Relaxed point defects in ZnAsErSe (P4/nmm)

Each is one defect in a periodic cell, named by the atoms that it adds and removes. Nearby atoms may have rearranged, and its site needn't be the most stable one. Unless it was free, the lattice is the bulk crystal's, which may come from another functional.

One Se vacancy (As16Er16Se15Zn16), relaxed in r2SCAN:
63
Lattice="8.0843 8.0843 0 -8.0843 8.0843 0 0 0 11.6598" pbc="T T T"
Zn -3.023 3.027 0.03
Zn -1.006 5.044 0.03
Zn 3.027 5.044 0.03
Zn -5.057 5.062 0.03
Zn -3.041 7.078 0.03
Zn 1.011 7.073 0.025
Zn 5.062 7.078 0.03
Zn -1.011 9.095 0.025
Zn 3.032 9.095 0.025
Zn -3.041 11.112 0.03
Zn 1.011 11.116 0.025
Zn -1.006 13.146 0.03
Zn -0.996 1.011 0.114
Zn 1.011 3.017 0.114
Zn -7.074 7.089 0.114
Zn -5.068 9.095 0.114
As -3.032 5.053 1.509
As 1.011 5.07 1.521
As 5.053 5.053 1.509
As -3.015 9.095 1.521
As 1.011 9.095 1.502
As 5.036 9.095 1.521
As 1.011 13.12 1.521
As 1.011 1.011 1.621
Er 1.011 5.045 4.25
Er -3.039 9.095 4.25
Er 1.011 9.095 4.227
Er 5.06 9.095 4.25
Er 1.011 13.144 4.25
Er -3.032 5.053 4.25
Er 5.053 5.053 4.25
Er 1.011 1.011 4.375
Se -1.011 7.073 4.537
Se 3.032 7.073 4.537
Se -1.011 11.116 4.537
Se 3.032 11.116 4.537
Se -1.007 3.028 4.563
Se 3.028 3.028 4.563
Se -5.056 7.077 4.563
Se 7.077 7.077 4.563
Se 1.011 5.039 7.207
Se -3.032 5.053 7.22
Se 5.053 5.053 7.22
Se -3.045 9.095 7.207
Se 1.011 9.095 7.197
Se 5.066 9.095 7.207
Se 1.011 13.15 7.207
Er -1.029 3.05 7.505
Er 3.05 3.05 7.505
Er -5.035 7.056 7.505
Er -0.997 7.087 7.488
Er 3.018 7.087 7.488
Er 7.056 7.056 7.505
Er -0.997 11.103 7.488
Er 3.018 11.103 7.488
As -0.971 2.992 10.242
As 2.992 2.992 10.242
As -5.092 7.113 10.242
As -1.019 7.066 10.219
As 3.04 7.066 10.219
As 7.113 7.113 10.242
As -1.019 11.124 10.219
As 3.04 11.124 10.219
